Relaxed crystal structures

AgGaS2 (R-3m), relaxed in r2SCAN:
{"group": "R-3m", "cell": {"a": 3.57, "c": 19.278}, "sites": [["Ag", "3a", 0, 0, 0], ["Ga", "3b", 0, 0, 0.5], ["S", "6c", 0, 0, 0.2378]]}

AgGaS2 (P3m1), relaxed in r2SCAN:
{"group": "P3m1", "cell": {"a": 3.569, "c": 6.846}, "sites": [["Ga", "1a", 0, 0, 0], ["S", "1b", "1/3", "2/3", 0.183], ["Ag", "1b", "1/3", "2/3", 0.5375], ["S", "1c", "2/3", "1/3", 0.7869]]}

AgGaS2 (I4/mcm), relaxed in r2SCAN:
{"group": "I4/mcm", "cell": {"a": 7.183, "c": 5.986}, "sites": [["Ag", "4a", 0, 0, 0.25], ["Ga", "4b", 0, 0.5, 0.25], ["S", "8h", 0.1709, 0.6709, 0]]}

AgGaS2 (I4/mcm), relaxed in r2SCAN:
{"group": "I4/mcm", "cell": {"a": 7.262, "c": 6.11}, "sites": [["Ag", "4c", 0, 0, 0], ["Ga", "4b", 0, 0.5, 0.25], ["S", "8h", 0.1669, 0.6669, 0]]}

CuGaS2 (I4/mcm), relaxed in r2SCAN:
{"group": "I4/mcm", "cell": {"a": 6.79, "c": 6.158}, "sites": [["Cu", "4c", 0, 0, 0], ["Ga", "4b", 0, 0.5, 0.25], ["S", "8h", 0.1777, 0.6777, 0]]}

AgGaS2 (P21/c), relaxed in r2SCAN:
{"group": "P2_1/c", "cell": {"a": 7.319, "b": 6.37, "c": 7.334, "beta": 85.53}, "sites": [["Ag", "4e", 0.8563, 0.3595, 0.0492], ["Ga", "4e", 0.3523, 0.3277, 0.2775], ["S", "4e", 0.1767, 0.2104, 0.0505], ["S", "4e", 0.6328, 0.1811, 0.2812]]}

ZnS (Pa-3), relaxed in r2SCAN:
{"group": "Pa-3", "cell": {"a": 6.622}, "sites": [["Zn", "8c", 0.1553, 0.1553, 0.1553], ["S", "8c", 0.3554, 0.3554, 0.3554]]}

AgGaS2 (P2/m), relaxed in r2SCAN:
{"group": "P2/m", "cell": {"a": 6.807, "b": 3.638, "c": 7.63, "beta": 68.48}, "sites": [["Ag", "1f", 0, 0.5, 0.5], ["Ag", "1g", 0.5, 0, 0.5], ["Ga", "2m", 0.1603, 0, 0.1033], ["S", "2m", 0.2012, 0, 0.7949], ["S", "2n", 0.293, 0.5, 0.2102]]}

AgGaS2 (P42/mbc), relaxed in r2SCAN:
{"group": "P4_2/mbc", "cell": {"a": 7.351, "c": 6.106}, "sites": [["Ag", "4c", 0, 0.5, 0], ["Ga", "4b", 0, 0, 0.25], ["S", "8h", 0.1897, 0.1357, 0]]}

AgGaS2 (Fd-3m), relaxed in r2SCAN:
{"group": "Fd-3m", "origin": 2, "cell": {"a": 10.413}, "sites": [["Ag", "16c", 0, 0, 0], ["Ga", "16d", 0.5, 0.5, 0.5], ["S", "32e", 0.2597, 0.2597, 0.2597]]}

AgGaS2 (R-3m), relaxed in PBEsol:
{"group": "R-3m", "cell": {"a": 3.556, "c": 18.738}, "sites": [["Ag", "3a", 0, 0, 0], ["Ga", "3b", 0, 0, 0.5], ["S", "6c", 0, 0, 0.2404]]}

AgGaS2 (P63/mmc), relaxed in r2SCAN:
{"group": "P6_3/mmc", "cell": {"a": 3.543, "c": 13.167}, "sites": [["Ag", "2d", "1/3", "2/3", 0.75], ["Ga", "2a", 0, 0, 0], ["S", "4f", "1/3", "2/3", 0.1047]]}
